Relaxed structures from a DFT study of the C11b MoSi2(110) / 7.1 F atoms per nm² / C11b MoSi2(110) junction

They can include metastable forms and reference structures, such as a clean host or a free molecule. Learned potentials proposed many of the starting structures, and made any amorphous part.

The stack (F5Mo38Si76), relaxed in r2SCAN under constraints:
119
Lattice="9.0348 0 0 4.4962 7.8366 0 0 0 37" pbc="T T F"
Si 1.114 0.645 6.5
Si 5.632 0.645 6.5
Mo 3.383 1.959 6.5
Mo 7.9 1.959 6.5
Si 5.651 3.273 6.5
Si 10.169 3.273 6.5
Si 3.362 4.564 6.5
Si 7.88 4.564 6.5
Mo 5.631 5.877 6.5
Mo 10.148 5.877 6.5
Si 7.899 7.191 6.5
Si 12.417 7.191 6.5
Mo 0 0 8.764
Mo 4.517 0 8.764
Si 2.268 1.314 8.764
Si 6.786 1.314 8.764
Si 4.497 2.604 8.764
Si 9.014 2.604 8.764
Mo 2.248 3.918 8.764
Mo 6.765 3.918 8.764
Si 4.517 5.232 8.764
Si 9.034 5.232 8.764
Si 6.745 6.523 8.764
Si 11.262 6.523 8.764
Si 5.637 0.653 11.029
Mo 3.381 1.954 11.029
Mo 7.903 1.953 11.01
Si 10.162 3.26 11.048
Si 3.381 4.565 11.048
Si 7.879 4.563 11.018
Mo 5.628 5.88 11.012
Mo 10.142 5.881 10.97
Si 7.886 7.187 11.041
Si 12.424 7.187 11.031
Si 1.116 0.645 11.059
Si 5.649 3.275 11.068
Mo 2.243 3.897 13.201
Mo 6.762 3.909 13.229
Si 9.041 5.245 13.186
Si 11.243 6.5 13.173
Si 2.225 1.301 13.32
Si 6.778 1.279 13.319
Si 4.524 2.641 13.332
Si 6.805 6.473 13.338
Mo 4.482 7.811 13.281
Mo 9.012 7.835 13.283
Si 9.003 2.643 13.38
Si 4.489 5.222 13.43
Mo 7.855 1.803 15.516
Si 5.711 3.33 15.52
F 11.023 3.736 15.503
Si 5.57 0.698 15.608
Si 1.151 0.772 15.634
Mo 3.428 1.957 15.556
Mo 5.807 5.933 15.565
Si 12.696 7.122 15.594
Si 7.887 7.332 15.569
F 11.375 6.138 15.66
F 9.053 5.041 15.956
Si 9.426 3.486 16.133
F 3.217 4.597 17.512
F 9.935 3.555 17.659
Si 4.584 2.498 17.829
Si 4.667 5.344 17.799
Mo 4.544 0.029 17.896
Si 2.342 1.257 17.877
Si 6.927 1.41 17.859
Mo 6.663 3.927 17.869
Si 6.857 6.524 17.864
Mo 4.499 7.775 17.903
Si 11.211 6.801 18.168
Si 7.928 4.554 20.048
Si 1.105 0.744 20.068
Si 5.67 0.689 20.142
Mo 3.389 1.968 20.135
Si 5.636 3.312 20.077
Si 7.907 7.159 20.117
Mo 7.903 1.974 20.213
Si 10.184 3.334 20.203
Si 3.321 4.561 20.241
Mo 5.609 5.887 20.156
Si 12.461 7.206 20.214
Mo 10.172 5.917 20.255
Mo 0.02 0.022 22.445
Mo 4.522 0.029 22.422
Si 2.273 1.327 22.39
Si 6.799 1.347 22.387
Si 4.516 2.628 22.407
Si 9.027 2.634 22.416
Mo 6.771 3.948 22.428
Si 4.529 5.248 22.418
Si 9.02 5.25 22.421
Si 6.754 6.545 22.384
Si 11.273 6.55 22.425
Mo 2.262 3.929 22.469
Si 1.124 0.668 24.683
Si 5.641 0.668 24.683
Mo 3.392 1.982 24.683
Mo 7.91 1.982 24.683
Si 5.661 3.296 24.683
Si 10.178 3.296 24.683
Si 3.372 4.586 24.683
Si 7.889 4.586 24.683
Mo 5.64 5.9 24.683
Mo 10.158 5.9 24.683
Si 7.909 7.214 24.683
Si 12.426 7.214 24.683
Mo 4.527 0.023 26.947
Mo 9.044 0.023 26.947
Si 2.278 1.337 26.947
Si 6.795 1.337 26.947
Si 4.506 2.627 26.947
Si 9.024 2.627 26.947
Mo 6.775 3.941 26.947
Mo 11.292 3.941 26.947
Si 4.526 5.255 26.947
Si 9.043 5.255 26.947
Si 6.755 6.546 26.947
Si 11.272 6.546 26.947

The stack (F5Mo38Si76), relaxed in r2SCAN under constraints:
119
Lattice="9.0348 0 0 4.4962 7.8366 0 0 0 37" pbc="T T F"
Si 1.114 0.645 6.5
Si 5.632 0.645 6.5
Mo 3.383 1.959 6.5
Mo 7.9 1.959 6.5
Si 5.651 3.273 6.5
Si 10.169 3.273 6.5
Si 3.362 4.564 6.5
Si 7.88 4.564 6.5
Mo 5.631 5.877 6.5
Mo 10.148 5.877 6.5
Si 7.899 7.191 6.5
Si 12.417 7.191 6.5
Mo 0 0 8.764
Mo 4.517 0 8.764
Si 2.268 1.314 8.764
Si 6.786 1.314 8.764
Si 4.497 2.604 8.764
Si 9.014 2.604 8.764
Mo 2.248 3.918 8.764
Mo 6.765 3.918 8.764
Si 4.517 5.232 8.764
Si 9.034 5.232 8.764
Si 6.745 6.523 8.764
Si 11.262 6.523 8.764
Si 5.639 0.658 11.048
Mo 3.393 1.949 11.032
Mo 7.894 1.963 11.02
Si 10.145 3.252 11.013
Si 3.395 4.576 11.025
Si 7.873 4.554 11.024
Mo 5.641 5.871 11.016
Mo 10.143 5.89 10.98
Si 7.886 7.194 11.031
Si 12.434 7.197 11.004
Si 1.115 0.646 11.083
Si 5.655 3.27 11.063
Si 11.268 6.555 13.14
Mo 0.011 0 13.244
Mo 11.286 3.938 13.155
Si 9.034 5.254 13.152
Si 4.484 2.65 13.323
Mo 6.799 3.931 13.312
Si 6.75 6.53 13.34
Mo 9.011 7.835 13.31
Si 6.799 1.247 13.379
Si 2.222 1.344 13.357
Si 9.042 2.607 13.428
Si 4.494 5.257 13.429
Si 11.012 4.82 15.294
Si 1.012 0.663 15.556
Si 5.519 0.698 15.605
Mo 3.352 1.947 15.59
Mo 7.781 1.921 15.605
Si 5.512 3.264 15.559
Si 7.708 4.349 15.636
Mo 5.777 5.872 15.625
Si 7.85 7.293 15.607
F 11.459 6.252 15.86
F 9.432 4.938 15.977
F 2.66 3.94 16.481
Mo 0.077 0.031 17.886
Si 2.31 1.118 17.874
Si 6.754 1.094 17.854
Si 8.736 2.523 17.887
F 10.044 3.485 17.904
Mo 6.601 3.818 17.889
Si 4.524 5.349 17.943
Si 6.837 6.389 17.947
Mo 8.989 7.791 17.924
Si 4.552 2.459 17.965
F 10.082 6.011 18.082
Si 3.317 4.528 20.006
Si 7.909 4.539 20.031
Si 1.103 0.654 20.113
Si 12.397 7.146 20.055
Si 5.669 0.632 20.163
Mo 3.384 1.908 20.164
Mo 7.905 1.946 20.174
Si 5.62 3.259 20.184
Mo 5.627 5.846 20.187
Mo 10.128 5.885 20.22
Si 7.851 7.133 20.176
Si 10.167 3.267 20.286
Si 2.255 1.282 22.419
Si 6.778 1.28 22.413
Si 4.491 2.586 22.417
Si 9.003 2.581 22.427
Mo 6.761 3.888 22.432
Si 4.492 5.203 22.381
Si 9.018 5.205 22.394
Si 6.738 6.49 22.412
Si 11.272 6.498 22.392
Mo 4.49 7.812 22.428
Mo 9.005 7.814 22.423
Mo 2.25 3.89 22.454
Si 1.109 0.62 24.679
Si 5.626 0.62 24.679
Mo 3.377 1.933 24.679
Mo 7.894 1.933 24.679
Si 5.645 3.247 24.679
Si 10.163 3.247 24.679
Si 3.357 4.538 24.679
Si 7.874 4.538 24.679
Mo 5.625 5.852 24.679
Mo 10.142 5.852 24.679
Si 7.894 7.166 24.679
Si 12.411 7.166 24.679
Si 2.263 1.288 26.943
Si 6.78 1.288 26.943
Si 4.491 2.579 26.943
Si 9.009 2.579 26.943
Mo 2.242 3.893 26.943
Mo 6.76 3.893 26.943
Si 4.511 5.206 26.943
Si 9.028 5.206 26.943
Si 6.739 6.497 26.943
Si 11.257 6.497 26.943
Mo 4.49 7.811 26.943
Mo 9.008 7.811 26.943

The stack (F5Mo38Si76), relaxed in r2SCAN under constraints:
119
Lattice="9.0348 0 0 4.4962 7.8366 0 0 0 37" pbc="T T F"
Si 1.114 0.645 6.5
Si 5.632 0.645 6.5
Mo 3.383 1.959 6.5
Mo 7.9 1.959 6.5
Si 5.651 3.273 6.5
Si 10.169 3.273 6.5
Si 3.362 4.564 6.5
Si 7.88 4.564 6.5
Mo 5.631 5.877 6.5
Mo 10.148 5.877 6.5
Si 7.899 7.191 6.5
Si 12.417 7.191 6.5
Mo 0 0 8.764
Mo 4.517 0 8.764
Si 2.268 1.314 8.764
Si 6.786 1.314 8.764
Si 4.497 2.604 8.764
Si 9.014 2.604 8.764
Mo 2.248 3.918 8.764
Mo 6.765 3.918 8.764
Si 4.517 5.232 8.764
Si 9.034 5.232 8.764
Si 6.745 6.523 8.764
Si 11.262 6.523 8.764
Si 1.115 0.648 11.044
Si 5.64 0.655 11.024
Mo 3.386 1.959 11.033
Mo 7.901 1.959 11.025
Si 10.157 3.266 11.036
Si 3.376 4.568 11.036
Si 7.888 4.562 11.044
Mo 5.634 5.877 11.023
Mo 10.142 5.884 10.979
Si 7.894 7.188 11.022
Si 12.42 7.186 11.022
Si 5.656 3.278 11.051
Mo 2.247 3.904 13.182
Si 11.24 6.511 13.158
Mo 4.512 0.02 13.271
Si 2.224 1.311 13.311
Si 6.773 1.298 13.337
Si 4.511 2.635 13.308
Mo 6.818 3.941 13.319
Si 9.071 5.254 13.256
Si 6.771 6.529 13.285
Mo 13.494 7.8 13.295
Si 9.026 2.593 13.382
Si 4.486 5.21 13.418
Mo 3.389 1.917 15.542
Si 5.511 3.351 15.538
F 11.123 3.816 15.485
Mo 5.788 5.906 15.535
Si 1.142 0.768 15.59
Si 5.55 0.756 15.583
Mo 7.779 1.847 15.571
Si 7.901 4.461 15.601
Si 7.922 7.246 15.555
Si 12.689 7.195 15.59
F 11.072 6.051 15.846
Si 10.09 4.769 16.475
F 10.036 3.532 17.517
F 3.134 4.725 17.575
Si 2.326 1.19 17.848
Si 4.554 2.475 17.841
Mo 6.614 3.885 17.814
Si 4.646 5.379 17.788
F 9.978 5.825 17.826
Mo 4.591 7.817 17.837
Mo 4.519 0.014 17.851
Si 6.856 1.29 17.902
Si 6.878 6.459 17.878
Si 7.899 4.499 19.985
Si 12.376 7.135 19.999
Si 5.67 0.606 20.083
Si 1.079 0.684 20.052
Mo 3.367 1.926 20.101
Si 5.622 3.246 20.082
Mo 5.585 5.828 20.119
Si 7.87 7.118 20.107
Mo 7.883 1.922 20.173
Si 10.156 3.25 20.197
Si 3.32 4.522 20.241
Mo 10.122 5.842 20.211
Si 6.777 1.277 22.335
Si 6.728 6.486 22.348
Si 2.245 1.269 22.359
Si 4.493 2.568 22.374
Si 9 2.571 22.383
Mo 2.237 3.87 22.428
Mo 6.748 3.889 22.386
Si 4.503 5.201 22.378
Si 9.005 5.192 22.353
Si 11.256 6.497 22.359
Mo 4.484 7.796 22.387
Mo 8.993 7.804 22.371
Si 1.101 0.609 24.638
Si 5.618 0.609 24.638
Mo 3.369 1.923 24.638
Mo 7.887 1.923 24.638
Si 5.638 3.237 24.638
Si 10.155 3.237 24.638
Si 3.349 4.527 24.638
Si 7.866 4.527 24.638
Mo 5.617 5.841 24.638
Mo 10.135 5.841 24.638
Si 7.886 7.155 24.638
Si 12.403 7.155 24.638
Si 2.255 1.278 26.902
Si 6.772 1.278 26.902
Si 4.483 2.568 26.902
Si 9.001 2.568 26.902
Mo 2.235 3.882 26.902
Mo 6.752 3.882 26.902
Si 4.503 5.196 26.902
Si 9.02 5.196 26.902
Si 6.732 6.487 26.902
Si 11.249 6.487 26.902
Mo 4.483 7.8 26.902
Mo 9 7.8 26.902

The stack (F5Mo38Si76), relaxed in r2SCAN under constraints:
119
Lattice="9.0348 0 0 4.4962 7.8366 0 0 0 37" pbc="T T F"
Si 1.114 0.645 6.5
Si 5.632 0.645 6.5
Mo 3.383 1.959 6.5
Mo 7.9 1.959 6.5
Si 5.651 3.273 6.5
Si 10.169 3.273 6.5
Si 3.362 4.564 6.5
Si 7.88 4.564 6.5
Mo 5.631 5.877 6.5
Mo 10.148 5.877 6.5
Si 7.899 7.191 6.5
Si 12.417 7.191 6.5
Mo 0 0 8.764
Mo 4.517 0 8.764
Si 2.268 1.314 8.764
Si 6.786 1.314 8.764
Si 4.497 2.604 8.764
Si 9.014 2.604 8.764
Mo 2.248 3.918 8.764
Mo 6.765 3.918 8.764
Si 4.517 5.232 8.764
Si 9.034 5.232 8.764
Si 6.745 6.523 8.764
Si 11.262 6.523 8.764
Si 1.108 0.646 11.049
Si 5.637 0.652 11.026
Mo 3.383 1.956 11.028
Mo 7.899 1.958 11.019
Si 5.655 3.277 11.048
Si 10.157 3.261 11.049
Si 3.38 4.568 11.048
Si 7.884 4.561 11.035
Mo 5.63 5.875 11.021
Mo 10.143 5.882 10.965
Si 7.885 7.185 11.029
Si 12.42 7.186 11.027
Mo 2.27 3.897 13.212
Si 9.078 5.254 13.188
Si 11.236 6.492 13.185
Mo 4.5 0.027 13.264
Si 2.221 1.291 13.285
Si 6.769 1.264 13.306
Si 4.539 2.647 13.296
Mo 6.813 3.937 13.299
Mo 13.504 7.82 13.287
Si 4.502 5.234 13.417
Si 6.781 6.517 13.36
Si 9.048 2.634 13.45
F 2.351 3.818 15.335
Mo 7.743 1.878 15.538
Mo 3.354 2.008 15.507
F 11.322 6.289 15.527
Si 5.503 0.717 15.57
Si 1.077 0.957 15.566
Si 5.509 3.363 15.569
Si 7.806 4.363 15.594
Mo 5.793 5.928 15.598
Si 12.679 7.222 15.62
Si 7.851 7.331 15.602
F 9.243 5.069 15.822
F 11.958 5.103 17.525
F 10.078 3.551 17.639
Si 8.751 2.623 17.733
Mo 9.024 0.133 17.847
Si 6.685 1.244 17.812
Si 2.316 1.281 17.828
Si 4.469 2.556 17.832
Mo 6.634 3.897 17.841
Mo 4.486 0.02 17.864
Si 6.662 6.518 17.913
Si 11.239 6.466 18.066
Si 7.883 4.622 20.015
Si 1.105 0.731 20.088
Si 5.633 0.694 20.114
Mo 3.363 2.008 20.113
Mo 7.896 2.016 20.106
Si 5.57 3.378 20.054
Si 7.878 7.187 20.077
Si 12.434 7.208 20.088
Si 10.172 3.378 20.201
Si 3.304 4.606 20.181
Mo 5.611 5.937 20.185
Mo 10.132 5.952 20.245
Si 6.724 6.573 22.344
Mo 4.495 0.067 22.398
Mo 9.015 0.062 22.407
Si 2.244 1.358 22.378
Si 6.765 1.374 22.361
Si 4.486 2.661 22.368
Si 8.99 2.659 22.37
Mo 6.747 3.964 22.398
Mo 11.269 3.96 22.441
Si 4.494 5.279 22.396
Si 8.988 5.28 22.403
Si 11.252 6.585 22.382
Si 1.091 0.697 24.652
Si 5.609 0.697 24.652
Mo 3.36 2.011 24.652
Mo 7.877 2.011 24.652
Si 5.628 3.324 24.652
Si 10.146 3.324 24.652
Si 3.34 4.615 24.652
Si 7.857 4.615 24.652
Mo 5.608 5.929 24.652
Mo 10.125 5.929 24.652
Si 7.876 7.243 24.652
Si 12.394 7.243 24.652
Mo 4.495 0.051 26.916
Mo 9.012 0.051 26.916
Si 2.246 1.365 26.916
Si 6.763 1.365 26.916
Si 4.474 2.656 26.916
Si 8.992 2.656 26.916
Mo 6.743 3.97 26.916
Mo 11.26 3.97 26.916
Si 4.494 5.283 26.916
Si 9.011 5.283 26.916
Si 6.722 6.574 26.916
Si 11.24 6.574 26.916

The stack (F5Mo39Si78), relaxed in r2SCAN under constraints:
122
Lattice="9.0348 0 0 4.4962 7.8366 0 0 0 37" pbc="T T F"
Si 1.114 0.645 6.5
Si 5.632 0.645 6.5
Mo 3.383 1.959 6.5
Mo 7.9 1.959 6.5
Si 5.651 3.273 6.5
Si 10.169 3.273 6.5
Si 3.362 4.564 6.5
Si 7.88 4.564 6.5
Mo 5.631 5.877 6.5
Mo 10.148 5.877 6.5
Si 7.899 7.191 6.5
Si 12.417 7.191 6.5
Mo 0 0 8.764
Mo 4.517 0 8.764
Si 2.268 1.314 8.764
Si 6.786 1.314 8.764
Si 4.497 2.604 8.764
Si 9.014 2.604 8.764
Mo 2.248 3.918 8.764
Mo 6.765 3.918 8.764
Si 4.517 5.232 8.764
Si 9.034 5.232 8.764
Si 6.745 6.523 8.764
Si 11.262 6.523 8.764
Si 5.636 0.648 11.033
Mo 3.387 1.952 11.042
Mo 7.897 1.958 11.035
Si 10.162 3.264 11.021
Si 3.374 4.564 11.021
Si 7.875 4.564 11.029
Mo 5.633 5.88 11.035
Mo 10.144 5.884 10.968
Si 7.895 7.189 11.033
Si 12.418 7.196 11.029
Si 1.116 0.641 11.05
Si 5.654 3.269 11.05
Mo 2.261 3.897 13.181
Si 9.082 5.237 13.18
Si 11.235 6.484 13.18
Mo 4.512 0.01 13.284
Si 2.232 1.303 13.322
Si 4.524 2.631 13.322
Si 9.018 2.617 13.287
Mo 6.789 3.93 13.327
Si 4.504 5.235 13.287
Mo 13.509 7.821 13.327
Si 6.768 1.263 13.369
Si 6.799 6.513 13.369
F 2.332 3.774 15.298
Si 1.248 0.599 15.607
Si 5.532 0.676 15.625
Mo 7.781 1.885 15.598
Mo 3.387 1.951 15.567
Si 5.625 3.134 15.607
Si 7.67 4.474 15.62
F 9.201 5.085 15.593
Mo 5.754 5.944 15.598
F 11.307 6.304 15.593
Si 7.922 7.293 15.625
Si 12.599 7.329 15.619
F 9.515 2.905 16.25
F 4.007 4.947 16.25
Mo 4.504 0.023 17.944
Mo 9.008 0.005 17.915
Si 6.777 1.307 17.922
Si 2.235 1.377 17.907
Si 4.459 2.665 17.907
Mo 6.775 3.944 17.915
Si 6.756 6.527 17.922
Si 9.068 2.674 17.986
Si 4.429 5.221 17.986
Si 9.064 5.26 18.116
Si 11.223 6.511 18.116
Mo 11.262 3.954 18.231
Si 1.105 0.66 20.212
Si 5.616 0.67 20.239
Mo 3.383 1.959 20.239
Mo 7.88 1.975 20.237
Si 5.643 3.289 20.212
Mo 5.627 5.902 20.237
Si 7.886 7.217 20.239
Si 10.147 3.284 20.292
Si 3.364 4.588 20.292
Si 7.856 4.584 20.251
Mo 10.122 5.923 20.326
Si 12.411 7.221 20.251
Mo 4.501 0.028 22.529
Mo 9.025 0.023 22.517
Si 2.256 1.331 22.504
Si 6.771 1.337 22.503
Si 4.489 2.624 22.504
Si 8.999 2.622 22.516
Mo 6.75 3.939 22.517
Mo 11.273 3.936 22.528
Si 4.51 5.254 22.516
Si 9.01 5.253 22.533
Si 6.732 6.548 22.503
Si 11.256 6.553 22.533
Si 1.102 0.667 24.78
Si 5.619 0.667 24.78
Mo 3.37 1.981 24.78
Mo 7.888 1.981 24.78
Si 5.639 3.295 24.78
Si 10.156 3.295 24.78
Si 3.35 4.585 24.78
Si 7.867 4.585 24.78
Mo 5.618 5.899 24.78
Mo 10.136 5.899 24.78
Si 7.887 7.213 24.78
Si 12.404 7.213 24.78
Mo 4.505 0.022 27.044
Mo 9.022 0.022 27.044
Si 2.256 1.335 27.044
Si 6.773 1.335 27.044
Si 4.485 2.626 27.044
Si 9.002 2.626 27.044
Mo 6.753 3.94 27.044
Mo 11.27 3.94 27.044
Si 4.504 5.254 27.044
Si 9.022 5.254 27.044
Si 6.733 6.544 27.044
Si 11.25 6.544 27.044

The stack (F5Mo42Si84), relaxed in r2SCAN under constraints:
131
Lattice="9.0348 0 0 4.4962 7.8366 0 0 0 37" pbc="T T F"
Si 1.114 0.645 6.5
Si 5.632 0.645 6.5
Mo 3.383 1.959 6.5
Mo 7.9 1.959 6.5
Si 5.651 3.273 6.5
Si 10.169 3.273 6.5
Si 3.362 4.564 6.5
Si 7.88 4.564 6.5
Mo 5.631 5.877 6.5
Mo 10.148 5.877 6.5
Si 7.899 7.191 6.5
Si 12.417 7.191 6.5
Mo 0 0 8.764
Mo 4.517 0 8.764
Si 2.268 1.314 8.764
Si 6.786 1.314 8.764
Si 4.497 2.604 8.764
Si 9.014 2.604 8.764
Mo 2.248 3.918 8.764
Mo 6.765 3.918 8.764
Si 4.517 5.232 8.764
Si 9.034 5.232 8.764
Si 6.745 6.523 8.764
Si 11.262 6.523 8.764
Si 1.124 0.65 11.022
Si 5.631 0.647 11.046
Mo 3.383 1.959 11.015
Mo 7.903 1.958 11.007
Si 5.644 3.268 11.023
Si 10.167 3.273 11.047
Si 3.363 4.563 11.046
Si 7.889 4.568 11.032
Mo 5.632 5.879 11.008
Mo 10.148 5.877 11.017
Si 7.898 7.189 11.04
Si 12.41 7.186 11.021
Mo 6.765 3.909 13.237
Mo 13.521 7.836 13.237
Mo 4.515 0.005 13.292
Si 2.273 1.319 13.309
Si 6.779 1.306 13.296
Si 4.495 2.611 13.315
Si 9.025 2.606 13.305
Mo 2.248 3.917 13.299
Si 4.512 5.221 13.297
Si 9.044 5.24 13.33
Si 6.765 6.529 13.303
Si 11.258 6.524 13.307
Si 1.117 0.632 15.443
Mo 5.654 5.865 15.429
Mo 3.336 1.95 15.542
Mo 7.897 1.949 15.458
Si 5.678 3.303 15.519
Si 7.867 4.544 15.47
Mo 10.163 5.885 15.544
Si 12.487 7.132 15.466
Si 5.575 0.751 15.597
Si 10.113 3.293 15.694
Si 3.415 4.552 15.664
Si 7.873 7.134 15.745
Si 7.057 0.165 17.498
F 5.376 5.939 17.815
Mo 4.663 0.092 17.868
F 1.163 0.64 17.865
Si 2.609 1.481 17.871
F 7.856 1.646 17.927
Mo 2.421 3.95 17.888
F 7.934 4.568 17.858
Si 9.386 5.409 17.872
F 5.68 3.247 18.187
Si 3.701 5.967 18.283
Si 5.704 3.217 19.849
Si 10.123 3.226 20.024
Si 5.663 0.652 20.119
Si 7.913 7.075 20.077
Mo 3.354 1.858 20.207
Si 3.461 4.391 20.178
Mo 10.183 5.836 20.199
Si 1.117 0.6 20.304
Mo 7.925 1.925 20.318
Si 7.86 4.5 20.299
Mo 5.632 5.843 20.284
Si 12.419 7.237 20.288
Si 2.292 1.262 22.439
Si 6.79 1.281 22.443
Si 4.533 2.554 22.398
Si 9.044 2.569 22.444
Si 4.539 5.169 22.442
Si 9.065 5.185 22.418
Si 6.769 6.475 22.442
Si 11.284 6.467 22.444
Mo 9.033 7.786 22.445
Mo 2.274 3.862 22.451
Mo 6.788 3.877 22.52
Mo 4.51 7.777 22.514
Si 1.144 0.601 24.722
Si 5.652 0.597 24.694
Mo 3.405 1.909 24.726
Mo 7.923 1.904 24.742
Si 5.662 3.218 24.721
Si 10.185 3.221 24.707
Si 3.385 4.512 24.693
Si 7.901 4.515 24.692
Mo 5.647 5.833 24.742
Mo 10.167 5.826 24.729
Si 7.917 7.138 24.701
Si 12.427 7.136 24.722
Si 2.287 1.262 26.979
Si 6.804 1.262 26.979
Si 4.516 2.553 26.979
Si 9.033 2.553 26.979
Mo 2.267 3.867 26.979
Mo 6.784 3.867 26.979
Si 4.535 5.18 26.979
Si 9.053 5.18 26.979
Si 6.764 6.471 26.979
Si 11.281 6.471 26.979
Mo 4.515 7.785 26.979
Mo 9.032 7.785 26.979
Si 1.133 0.594 29.243
Si 5.65 0.594 29.243
Mo 3.401 1.907 29.243
Mo 7.919 1.907 29.243
Si 5.67 3.221 29.243
Si 10.187 3.221 29.243
Si 3.381 4.512 29.243
Si 7.898 4.512 29.243
Mo 5.649 5.826 29.243
Mo 10.167 5.826 29.243
Si 7.918 7.14 29.243
Si 12.435 7.14 29.243

The stack (F5Mo43Si86), relaxed in r2SCAN under constraints:
134
Lattice="9.0348 0 0 4.4962 7.8366 0 0 0 37" pbc="T T F"
Si 1.114 0.645 6.5
Si 5.632 0.645 6.5
Mo 3.383 1.959 6.5
Mo 7.9 1.959 6.5
Si 5.651 3.273 6.5
Si 10.169 3.273 6.5
Si 3.362 4.564 6.5
Si 7.88 4.564 6.5
Mo 5.631 5.877 6.5
Mo 10.148 5.877 6.5
Si 7.899 7.191 6.5
Si 12.417 7.191 6.5
Mo 0 0 8.764
Mo 4.517 0 8.764
Si 2.268 1.314 8.764
Si 6.786 1.314 8.764
Si 4.497 2.604 8.764
Si 9.014 2.604 8.764
Mo 2.248 3.918 8.764
Mo 6.765 3.918 8.764
Si 4.517 5.232 8.764
Si 9.034 5.232 8.764
Si 6.745 6.523 8.764
Si 11.262 6.523 8.764
Si 1.123 0.649 11.013
Si 5.631 0.649 11.031
Mo 3.382 1.964 11.024
Mo 7.899 1.965 11.022
Si 5.649 3.273 11.037
Si 10.166 3.275 11.033
Si 3.36 4.561 11.04
Si 7.882 4.566 11.04
Mo 5.633 5.871 11.014
Mo 10.147 5.873 11.024
Si 7.901 7.19 11.034
Si 12.409 7.185 11.012
Mo 4.503 7.82 13.222
Si 2.273 1.316 13.289
Si 6.786 1.321 13.283
Si 4.494 2.601 13.323
Si 9.031 2.621 13.301
Mo 6.76 3.929 13.305
Mo 11.279 3.919 13.318
Si 4.512 5.226 13.275
Si 9.031 5.236 13.329
Si 6.751 6.525 13.285
Si 11.249 6.525 13.293
Mo 9.008 7.835 13.283
Si 1.077 0.629 15.435
Mo 7.917 1.981 15.403
Si 12.445 7.22 15.432
Mo 5.628 5.856 15.522
Si 5.698 0.681 15.563
Mo 3.373 1.927 15.599
Si 5.641 3.232 15.602
Si 7.902 4.55 15.615
Si 3.336 4.595 15.563
Mo 10.152 5.929 15.617
Si 7.883 7.22 15.577
Si 10.132 3.248 15.714
F 6.131 0.95 17.308
F 0.77 1.141 17.734
Si 4.542 5.001 17.73
Si 6.872 6.364 17.747
Si 2.335 1.519 17.911
Si 4.489 2.609 17.946
Mo 6.713 3.947 17.908
Mo 2.325 4.027 17.902
Si 9.029 4.969 17.945
Si 11.006 6.437 17.936
F 12.323 7.404 17.991
Mo 8.819 7.776 17.951
F 7.825 2.191 18.226
F 5.453 6.975 18.517
Si 10.099 3.275 20.117
Mo 3.311 1.953 20.228
Si 5.603 3.251 20.231
Si 3.35 4.621 20.204
Si 7.857 4.567 20.238
Mo 10.132 5.896 20.239
Si 7.846 7.165 20.209
Si 5.593 0.646 20.285
Mo 7.866 1.948 20.386
Mo 5.596 5.855 20.358
Si 1.05 0.728 20.499
Si 12.368 7.226 20.453
Si 4.458 2.603 22.512
Si 8.988 2.612 22.536
Mo 6.729 3.905 22.534
Mo 11.247 3.916 22.528
Si 4.472 5.219 22.54
Si 8.993 5.222 22.51
Si 6.71 6.505 22.542
Mo 8.969 7.831 22.538
Si 2.246 1.317 22.575
Si 6.737 1.305 22.556
Si 11.215 6.51 22.561
Mo 13.491 7.832 22.63
Si 1.078 0.644 24.832
Si 5.589 0.641 24.804
Mo 3.345 1.953 24.816
Mo 7.857 1.959 24.824
Si 5.608 3.265 24.803
Si 10.127 3.27 24.8
Si 3.323 4.554 24.796
Si 7.841 4.556 24.798
Mo 5.593 5.863 24.823
Mo 10.104 5.87 24.814
Si 7.857 7.178 24.808
Si 12.369 7.181 24.833
Si 2.227 1.307 27.075
Si 6.745 1.307 27.075
Si 4.456 2.598 27.075
Si 8.973 2.598 27.075
Mo 6.724 3.912 27.075
Mo 11.242 3.912 27.075
Si 4.475 5.225 27.075
Si 8.993 5.225 27.075
Si 6.704 6.516 27.075
Si 11.221 6.516 27.075
Mo 8.972 7.83 27.075
Mo 13.49 7.83 27.075
Si 1.073 0.639 29.339
Si 5.59 0.639 29.339
Mo 3.341 1.952 29.339
Mo 7.859 1.952 29.339
Si 5.61 3.266 29.339
Si 10.127 3.266 29.339
Si 3.321 4.557 29.339
Si 7.838 4.557 29.339
Mo 5.589 5.871 29.339
Mo 10.107 5.871 29.339
Si 7.858 7.185 29.339
Si 12.375 7.185 29.339

One of the parted halves (F3Mo19Si37), relaxed in r2SCAN with the first 24 atoms held:
59
Lattice="9.0348 0 0 4.4962 7.8366 0 0 0 37" pbc="T T F"
Si 1.114 0.645 6.5
Si 5.632 0.645 6.5
Mo 3.383 1.959 6.5
Mo 7.9 1.959 6.5
Si 5.651 3.273 6.5
Si 10.169 3.273 6.5
Si 3.362 4.564 6.5
Si 7.88 4.564 6.5
Mo 5.631 5.877 6.5
Mo 10.148 5.877 6.5
Si 7.899 7.191 6.5
Si 12.417 7.191 6.5
Mo 0 0 8.764
Mo 4.517 0 8.764
Si 2.268 1.314 8.764
Si 6.786 1.314 8.764
Si 4.497 2.604 8.764
Si 9.014 2.604 8.764
Mo 2.248 3.918 8.764
Mo 6.765 3.918 8.764
Si 4.517 5.232 8.764
Si 9.034 5.232 8.764
Si 6.745 6.523 8.764
Si 11.262 6.523 8.764
Si 5.639 0.645 11.007
Si 1.115 0.651 11.039
Mo 3.387 1.943 11.013
Mo 7.903 1.966 10.995
Si 5.647 3.278 11.048
Si 3.36 4.564 11.05
Si 7.89 4.566 11.026
Mo 5.625 5.875 11.009
Mo 10.136 5.89 10.994
Si 7.882 7.181 11.026
Si 10.162 3.267 11.062
Si 12.398 7.174 11.059
Mo 9.024 0.002 13.241
Si 6.811 1.295 13.201
Mo 2.259 3.893 13.191
Mo 6.768 3.905 13.245
Mo 9.01 7.835 13.247
Si 2.233 1.326 13.33
Si 4.493 2.623 13.3
Si 9.062 5.211 13.258
Si 6.782 6.471 13.316
Si 9.033 2.653 13.44
Si 4.456 5.244 13.364
Si 11.226 6.46 13.447
Si 5.624 0.908 15.3
Si 5.56 3.424 15.388
Mo 5.623 5.945 15.434
Si 1.046 0.686 15.472
Si 12.488 7.182 15.486
Si 7.785 7.333 15.451
Mo 7.842 1.935 15.561
Mo 3.393 1.977 15.599
F 8.441 6.419 16.623
F 2.878 2.74 17.227
F 7.956 2.664 17.295
